Relaxed structures from a DFT study of the reaction GeH2(g) → GeH2* (addition to dangling bonds; the Ge atom bridges the two sites) at the two atoms of one dimer (bare Si and bare Si) on otherwise H-covered Si(001)-2×1

They can include metastable forms and reference structures, such as a clean host or a free molecule. Learned potentials proposed many of the starting structures, and made any amorphous part.

A slab (GeH48Si112), relaxed in r2SCAN+rVV10 with the first 64 atoms held:
161
Lattice="15.3748 0 0 0 15.3748 0 0 0 25" pbc="T T F"
H 1.922 0.789 6
H 5.766 0.789 6
H 9.609 0.789 6
H 13.453 0.789 6
H 1.922 3.055 6
H 5.766 3.055 6
H 9.609 3.055 6
H 13.453 3.055 6
H 1.922 4.633 6
H 5.766 4.633 6
H 9.609 4.633 6
H 13.453 4.633 6
H 1.922 6.899 6
H 5.766 6.899 6
H 9.609 6.899 6
H 13.453 6.899 6
H 1.922 8.476 6
H 5.766 8.476 6
H 9.609 8.476 6
H 13.453 8.476 6
H 1.922 10.742 6
H 5.766 10.742 6
H 9.609 10.742 6
H 13.453 10.742 6
H 1.922 12.32 6
H 5.766 12.32 6
H 9.609 12.32 6
H 13.453 12.32 6
H 1.922 14.586 6
H 5.766 14.586 6
H 9.609 14.586 6
H 13.453 14.586 6
Si 1.922 1.922 6.968
Si 5.766 1.922 6.968
Si 9.609 1.922 6.968
Si 13.453 1.922 6.968
Si 1.922 5.766 6.968
Si 5.766 5.766 6.968
Si 9.609 5.766 6.968
Si 13.453 5.766 6.968
Si 1.922 9.609 6.968
Si 5.766 9.609 6.968
Si 9.609 9.609 6.968
Si 13.453 9.609 6.968
Si 1.922 13.453 6.968
Si 5.766 13.453 6.968
Si 9.609 13.453 6.968
Si 13.453 13.453 6.968
Si 0 1.922 8.327
Si 3.844 1.922 8.327
Si 7.687 1.922 8.327
Si 11.531 1.922 8.327
Si 0 5.766 8.327
Si 3.844 5.766 8.327
Si 7.687 5.766 8.327
Si 11.531 5.766 8.327
Si 0 9.609 8.327
Si 3.844 9.609 8.327
Si 7.687 9.609 8.327
Si 11.531 9.609 8.327
Si 0 13.453 8.327
Si 3.844 13.453 8.327
Si 7.687 13.453 8.327
Si 11.531 13.453 8.327
Si 3.878 0 9.686
Si 7.657 0 9.686
Si 11.567 0 9.685
Si 15.345 0 9.684
Si 3.87 3.844 9.685
Si 7.647 3.84 9.675
Si 11.568 3.846 9.686
Si 15.34 3.844 9.686
Si 3.872 7.687 9.686
Si 7.658 7.687 9.683
Si 11.573 7.687 9.686
Si 15.344 7.687 9.686
Si 3.87 11.531 9.685
Si 7.647 11.535 9.675
Si 11.568 11.529 9.686
Si 15.341 11.53 9.685
Si 9.598 3.831 10.941
Si 9.598 11.544 10.94
Si 1.923 0 10.96
Si 9.612 0 10.96
Si 1.918 3.847 10.964
Si 1.92 7.687 10.967
Si 9.614 7.687 10.956
Si 1.918 11.527 10.964
Si 5.769 0 11.128
Si 13.458 0 11.126
Si 5.764 3.837 11.12
Si 13.456 3.851 11.135
Si 5.769 7.687 11.12
Si 13.461 7.687 11.134
Si 5.764 11.538 11.12
Si 13.457 11.524 11.134
Si 1.923 1.922 12.275
Si 9.615 1.923 12.274
Si 1.915 5.766 12.286
Si 9.637 5.756 12.258
Si 1.914 9.608 12.287
Si 9.636 9.619 12.257
Si 1.923 13.452 12.275
Si 9.615 13.452 12.274
Si 5.767 1.922 12.531
Si 13.46 1.923 12.528
Si 5.758 5.763 12.514
Si 13.466 5.771 12.546
Si 5.758 9.612 12.514
Si 13.466 9.604 12.545
Si 5.767 13.453 12.532
Si 13.461 13.452 12.528
Si 0.114 1.925 13.773
Si 3.735 1.922 13.769
Si 7.803 1.921 13.768
Si 11.43 1.926 13.766
Si 7.787 5.723 13.757
Si 0.114 5.776 13.802
Si 3.739 5.761 13.766
Si 11.425 5.781 13.767
Si 0.113 9.598 13.803
Si 3.739 9.613 13.766
Si 11.425 9.596 13.764
Si 7.787 9.65 13.756
Si 0.114 13.45 13.773
Si 11.43 13.449 13.766
Si 3.735 13.452 13.769
Si 7.803 13.453 13.768
Si 8.66 7.687 14.64
Si 0.72 0 14.989
Si 3.129 0 14.989
Si 8.415 0 14.989
Si 10.823 0 14.983
Si 0.721 3.843 15.001
Si 3.13 3.843 14.991
Si 8.441 3.829 14.998
Si 10.846 3.854 14.992
Si 0.749 7.687 15.026
Si 3.154 7.687 14.981
Si 0.72 11.531 15.001
Si 3.13 11.532 14.991
Si 8.442 11.544 14.998
Si 10.847 11.521 14.992
Si 10.967 7.69 15.068
H 13.29 8.842 16.242
H 0.187 -0.001 16.384
H 3.667 0 16.381
H 7.879 0 16.382
H 11.357 0 16.377
H 0.194 3.829 16.397
H 3.676 3.843 16.381
H 11.373 3.848 16.388
H 7.885 3.856 16.382
H 13.247 6.518 16.366
H 0.303 7.685 16.444
H 3.716 7.687 16.365
H 0.194 11.544 16.397
H 3.676 11.532 16.381
H 7.886 11.517 16.382
H 11.375 11.527 16.387
Ge 12.45 7.732 17.013

A slab (GeH48Si112), relaxed in r2SCAN+rVV10 with the first 64 atoms held:
161
Lattice="15.3748 0 0 0 15.3748 0 0 0 25" pbc="T T F"
H 1.922 0.789 6
H 5.766 0.789 6
H 9.609 0.789 6
H 13.453 0.789 6
H 1.922 3.055 6
H 5.766 3.055 6
H 9.609 3.055 6
H 13.453 3.055 6
H 1.922 4.633 6
H 5.766 4.633 6
H 9.609 4.633 6
H 13.453 4.633 6
H 1.922 6.899 6
H 5.766 6.899 6
H 9.609 6.899 6
H 13.453 6.899 6
H 1.922 8.476 6
H 5.766 8.476 6
H 9.609 8.476 6
H 13.453 8.476 6
H 1.922 10.742 6
H 5.766 10.742 6
H 9.609 10.742 6
H 13.453 10.742 6
H 1.922 12.32 6
H 5.766 12.32 6
H 9.609 12.32 6
H 13.453 12.32 6
H 1.922 14.586 6
H 5.766 14.586 6
H 9.609 14.586 6
H 13.453 14.586 6
Si 1.922 1.922 6.968
Si 5.766 1.922 6.968
Si 9.609 1.922 6.968
Si 13.453 1.922 6.968
Si 1.922 5.766 6.968
Si 5.766 5.766 6.968
Si 9.609 5.766 6.968
Si 13.453 5.766 6.968
Si 1.922 9.609 6.968
Si 5.766 9.609 6.968
Si 9.609 9.609 6.968
Si 13.453 9.609 6.968
Si 1.922 13.453 6.968
Si 5.766 13.453 6.968
Si 9.609 13.453 6.968
Si 13.453 13.453 6.968
Si 0 1.922 8.327
Si 3.844 1.922 8.327
Si 7.687 1.922 8.327
Si 11.531 1.922 8.327
Si 0 5.766 8.327
Si 3.844 5.766 8.327
Si 7.687 5.766 8.327
Si 11.531 5.766 8.327
Si 0 9.609 8.327
Si 3.844 9.609 8.327
Si 7.687 9.609 8.327
Si 11.531 9.609 8.327
Si 0 13.453 8.327
Si 3.844 13.453 8.327
Si 7.687 13.453 8.327
Si 11.531 13.453 8.327
Si 3.877 0 9.684
Si 7.655 0 9.684
Si 11.565 0 9.684
Si 15.342 0 9.684
Si 3.877 3.844 9.685
Si 7.653 3.843 9.683
Si 11.565 3.844 9.683
Si 15.343 3.843 9.683
Si 3.876 7.687 9.685
Si 7.653 7.687 9.684
Si 11.562 7.687 9.686
Si 15.342 7.687 9.684
Si 3.877 11.531 9.685
Si 7.653 11.532 9.683
Si 11.565 11.531 9.683
Si 15.343 11.532 9.683
Si 1.922 0 10.959
Si 9.61 0 10.958
Si 1.922 3.844 10.959
Si 9.608 3.839 10.954
Si 1.921 7.687 10.96
Si 9.605 7.687 10.96
Si 1.922 11.53 10.959
Si 9.608 11.536 10.954
Si 5.766 0 11.126
Si 13.454 0 11.126
Si 5.766 3.843 11.127
Si 13.455 3.842 11.124
Si 5.765 7.687 11.126
Si 13.453 7.687 11.126
Si 5.766 11.531 11.127
Si 13.455 11.533 11.124
Si 1.922 1.922 12.275
Si 9.61 1.921 12.273
Si 1.92 5.766 12.276
Si 9.605 5.763 12.271
Si 1.92 9.609 12.277
Si 9.605 9.612 12.27
Si 1.922 13.453 12.275
Si 9.61 13.454 12.273
Si 5.766 1.921 12.529
Si 13.454 1.922 12.527
Si 5.764 5.766 12.529
Si 13.458 5.764 12.525
Si 5.764 9.608 12.529
Si 13.458 9.611 12.524
Si 5.766 13.453 12.529
Si 13.454 13.453 12.527
Si 0.11 1.922 13.768
Si 3.734 1.922 13.768
Si 7.798 1.92 13.767
Si 11.423 1.922 13.767
Si 0.109 5.766 13.773
Si 3.733 5.765 13.769
Si 7.793 5.761 13.772
Si 11.424 5.755 13.753
Si 0.109 9.609 13.773
Si 3.733 9.609 13.769
Si 7.793 9.614 13.772
Si 11.423 9.62 13.75
Si 0.11 13.453 13.768
Si 3.734 13.453 13.768
Si 7.798 13.454 13.767
Si 11.423 13.453 13.767
Si 8.442 7.687 14.943
Si 0.718 0 14.988
Si 3.126 0 14.988
Si 8.407 0 14.987
Si 10.815 0 14.987
Si 0.717 3.843 14.99
Si 3.125 3.843 14.989
Si 8.407 3.839 14.989
Si 10.815 3.843 14.987
Si 0.718 7.687 14.993
Si 3.127 7.687 14.988
Si 10.847 7.689 14.969
Si 0.717 11.532 14.99
Si 3.125 11.531 14.989
Si 8.407 11.535 14.99
Si 10.815 11.531 14.987
H 0.182 0 16.381
H 3.661 0 16.381
H 7.871 0 16.381
H 11.351 0 16.38
H 0.181 3.842 16.384
H 3.662 3.844 16.382
H 7.873 3.838 16.384
H 11.354 3.847 16.38
H 0.192 7.686 16.39
H 3.664 7.688 16.382
H 0.181 11.532 16.384
H 3.662 11.532 16.382
H 7.874 11.536 16.384
H 11.354 11.526 16.379
Ge 11.95 7.709 17.061
H 12.87 8.927 17.232
H 12.774 6.439 17.322
